Relaxed structures from a DFT study of the reaction P (adatom) + As (top layer) → P (top layer) + As (adatom) (an adatom's exchange into the top layer) on clean AlAs(110)

They can include metastable forms and reference structures, such as a clean host or a free molecule. Learned potentials proposed many of the starting structures, and made any amorphous part.

A slab (Al30As30H12P, net moment 1 μB), relaxed in r2SCAN+rVV10 with the first 24 atoms held:
73
Lattice="12.0183 0 0 0 11.331 0 0 0 22.5" pbc="T T F"
H 0 0.912 6
H 4.006 0.912 6
H 8.012 0.912 6
H 2.003 3.366 6.041
H 6.009 3.366 6.041
H 10.015 3.366 6.041
H 0 6.578 6
H 4.006 6.578 6
H 8.012 6.578 6
H 2.003 9.031 6.041
H 6.009 9.031 6.041
H 10.015 9.031 6.041
Al 0 0 7.29
Al 4.006 0 7.29
Al 8.012 0 7.29
As 2.003 4.249 7.29
As 6.009 4.249 7.29
As 10.015 4.249 7.29
Al 0 5.665 7.29
Al 4.006 5.665 7.29
Al 8.012 5.665 7.29
As 2.003 9.915 7.29
As 6.009 9.915 7.29
As 10.015 9.915 7.29
Al 2.003 2.751 9.243
As 4.012 1.344 9.312
As 8.012 1.328 9.335
As 12.012 1.344 9.312
Al 6.019 2.764 9.274
Al 10.005 2.764 9.274
As 4.015 7.023 9.314
As 8.012 7.013 9.32
As 12.01 7.023 9.314
Al 2.003 8.42 9.265
Al 6.017 8.429 9.272
Al 10.007 8.429 9.272
As 2.003 4.241 11.208
Al 4.027 11.195 11.25
Al 11.997 11.195 11.25
As 6.03 4.196 11.297
As 9.994 4.197 11.297
Al 4.032 5.623 11.303
Al 11.993 5.623 11.302
Al 8.012 5.664 11.348
As 2.003 9.79 11.304
As 6.012 9.768 11.336
As 10.012 9.768 11.336
Al 8.012 11.211 11.309
Al 2.003 2.698 13.091
As 4.027 1.351 13.16
As 11.998 1.351 13.16
As 8.012 1.344 13.28
Al 6.018 2.758 13.315
Al 10.007 2.759 13.315
As 0.013 6.981 13.384
As 3.993 6.981 13.384
As 8.012 7.098 13.405
Al 2.003 8.462 13.414
Al 5.962 8.526 13.524
Al 10.062 8.527 13.524
Al 4.109 5.048 14.851
Al 11.914 5.048 14.85
Al 8.011 5.165 14.857
Al 8.012 10.905 14.944
Al 0.183 11.237 15.116
Al 3.824 11.236 15.115
As 2.004 3.812 15.341
As 6.067 3.888 15.528
As 9.958 3.888 15.528
As 2.003 9.668 15.521
As 5.905 9.898 15.574
As 10.12 9.899 15.574
P 2.004 1.454 16.099

A slab (Al30As30H12P, net moment 1 μB), relaxed in r2SCAN+rVV10 with the first 24 atoms held:
73
Lattice="12.0183 0 0 0 11.331 0 0 0 22.5" pbc="T T F"
H 0 0.912 6
H 4.006 0.912 6
H 8.012 0.912 6
H 2.003 3.366 6.041
H 6.009 3.366 6.041
H 10.015 3.366 6.041
H 0 6.578 6
H 4.006 6.578 6
H 8.012 6.578 6
H 2.003 9.031 6.041
H 6.009 9.031 6.041
H 10.015 9.031 6.041
Al 0 0 7.29
Al 4.006 0 7.29
Al 8.012 0 7.29
As 2.003 4.249 7.29
As 6.009 4.249 7.29
As 10.015 4.249 7.29
Al 0 5.665 7.29
Al 4.006 5.665 7.29
Al 8.012 5.665 7.29
As 2.003 9.915 7.29
As 6.009 9.915 7.29
As 10.015 9.915 7.29
Al 6.009 2.745 9.245
As 0 1.341 9.325
As 4 1.344 9.318
As 8.019 1.344 9.318
Al 1.998 2.763 9.275
Al 10.021 2.764 9.276
As 0 7.004 9.325
As 4.001 7.021 9.309
As 8.018 7.02 9.309
Al 1.995 8.429 9.268
Al 6.009 8.428 9.267
Al 10.024 8.429 9.268
As 6.009 4.206 11.227
As 1.998 4.151 11.315
As 10.021 4.151 11.317
Al 0 5.587 11.312
Al 3.977 5.596 11.279
Al 8.041 5.596 11.279
As 1.991 9.813 11.309
As 6.01 9.824 11.298
As 10.026 9.813 11.309
Al 3.993 11.237 11.284
Al 8.025 11.238 11.285
Al -0.001 11.27 11.321
Al 6.008 2.74 13.17
As 0 1.398 13.329
As 3.994 1.357 13.284
As 8.024 1.358 13.284
As -0.001 7.015 13.323
As 4.013 6.992 13.278
As 8.004 6.991 13.278
Al 2.016 2.826 13.428
Al 10.002 2.827 13.431
Al 2.014 8.428 13.385
Al 6.009 8.427 13.361
Al 10.002 8.428 13.385
Al 0 10.847 14.843
Al 4.013 10.831 14.834
Al 8.005 10.832 14.833
Al 12.014 5.199 14.93
Al 4.038 5.319 15.058
Al 7.975 5.319 15.058
As 6.007 3.733 15.444
As 2.006 9.676 15.508
As 6.009 9.657 15.502
As 10.011 9.677 15.508
As 2.025 4.041 15.579
As 9.986 4.041 15.583
P 6.006 5.913 16.323

A slab (Al30As30H12P, net moment 1 μB), relaxed in r2SCAN+rVV10 with the first 24 atoms held:
73
Lattice="12.0183 0 0 0 11.331 0 0 0 22.5" pbc="T T F"
H 0 0.912 6
H 4.006 0.912 6
H 8.012 0.912 6
H 2.003 3.366 6.041
H 6.009 3.366 6.041
H 10.015 3.366 6.041
H 0 6.578 6
H 4.006 6.578 6
H 8.012 6.578 6
H 2.003 9.031 6.041
H 6.009 9.031 6.041
H 10.015 9.031 6.041
Al 0 0 7.29
Al 4.006 0 7.29
Al 8.012 0 7.29
As 2.003 4.249 7.29
As 6.009 4.249 7.29
As 10.015 4.249 7.29
Al 0 5.665 7.29
Al 4.006 5.665 7.29
Al 8.012 5.665 7.29
As 2.003 9.915 7.29
As 6.009 9.915 7.29
As 10.015 9.915 7.29
Al 10.017 2.744 9.244
As 0.008 1.344 9.318
As 4.006 1.34 9.326
As 8.006 1.345 9.317
Al 2.009 2.764 9.275
Al 6.003 2.763 9.276
As 0.007 7.021 9.308
As 4.007 7.004 9.325
As 8.006 7.02 9.309
Al 2.012 8.428 9.266
Al 6.001 8.429 9.268
Al 10.015 8.426 9.266
As 10.016 4.206 11.225
As 2.009 4.151 11.315
As 6.004 4.151 11.315
Al 0.029 5.595 11.276
Al 4.006 5.587 11.312
Al 7.985 5.595 11.278
As 2.017 9.812 11.309
As 5.999 9.815 11.308
As 10.016 9.824 11.297
Al 0.015 11.235 11.283
Al 8.002 11.239 11.282
Al 4.007 11.27 11.322
Al 10.017 2.739 13.168
As 0.013 1.355 13.281
As 4.005 1.4 13.33
As 8.001 1.36 13.282
As 4.005 7.012 13.323
As 8.02 6.992 13.276
As 12.01 6.991 13.275
Al 1.988 2.827 13.43
Al 6.021 2.829 13.43
Al 1.99 8.426 13.383
Al 6.02 8.427 13.382
Al 10.014 8.426 13.36
Al 4.008 10.846 14.841
Al 8.022 10.832 14.83
Al 12.014 10.832 14.833
Al 4.005 5.204 14.939
Al 8.048 5.321 15.056
Al 11.982 5.321 15.055
As 10.007 3.731 15.439
As 2.001 9.675 15.505
As 6.015 9.676 15.502
As 10.016 9.659 15.499
As 1.974 4.041 15.578
As 6.034 4.044 15.58
P 10.018 5.908 16.324

A slab (Al30As30H12P, net moment 1 μB), relaxed in r2SCAN+rVV10 with the first 24 atoms held:
73
Lattice="12.0183 0 0 0 11.331 0 0 0 22.5" pbc="T T F"
H 0 0.912 6
H 4.006 0.912 6
H 8.012 0.912 6
H 2.003 3.366 6.041
H 6.009 3.366 6.041
H 10.015 3.366 6.041
H 0 6.578 6
H 4.006 6.578 6
H 8.012 6.578 6
H 2.003 9.031 6.041
H 6.009 9.031 6.041
H 10.015 9.031 6.041
Al 0 0 7.29
Al 4.006 0 7.29
Al 8.012 0 7.29
As 2.003 4.249 7.29
As 6.009 4.249 7.29
As 10.015 4.249 7.29
Al 0 5.665 7.29
Al 4.006 5.665 7.29
Al 8.012 5.665 7.29
As 2.003 9.915 7.29
As 6.009 9.915 7.29
As 10.015 9.915 7.29
Al 10.015 2.746 9.245
As 0.006 1.345 9.319
As 4.006 1.34 9.326
As 8.006 1.344 9.319
Al 2.008 2.763 9.276
Al 6.004 2.763 9.276
As 0.006 7.021 9.307
As 4.006 7.004 9.326
As 8.006 7.021 9.307
Al 2.01 8.43 9.268
Al 6.002 8.431 9.269
Al 10.015 8.427 9.264
As 10.015 4.205 11.226
As 2.007 4.147 11.318
As 6.005 4.147 11.319
Al 0.027 5.594 11.275
Al 4.006 5.582 11.31
Al 7.985 5.594 11.275
As 2.01 9.816 11.31
As 6.002 9.816 11.31
As 10.015 9.821 11.293
Al 0.006 11.244 11.29
Al 8.006 11.244 11.29
Al 4.006 11.265 11.319
Al 10.017 2.775 13.198
As -0.001 1.362 13.298
As 4.006 1.386 13.33
As 8.014 1.363 13.299
As 4.006 7.013 13.32
As 8.019 6.987 13.277
As 12.011 6.986 13.276
Al 1.991 2.816 13.432
Al 6.021 2.816 13.432
Al 1.989 8.423 13.38
Al 6.023 8.423 13.38
Al 10.015 8.423 13.357
Al 4.006 10.837 14.848
Al 8.052 10.807 14.814
Al 11.979 10.807 14.815
Al 4.005 5.196 14.925
Al 8.029 5.303 15.049
Al 12 5.304 15.05
P 10.015 9.686 15.359
As 10.012 3.777 15.471
As 1.981 9.672 15.503
As 6.031 9.672 15.503
As 1.988 4.031 15.581
As 6.022 4.032 15.581
As 10.016 6.094 16.41
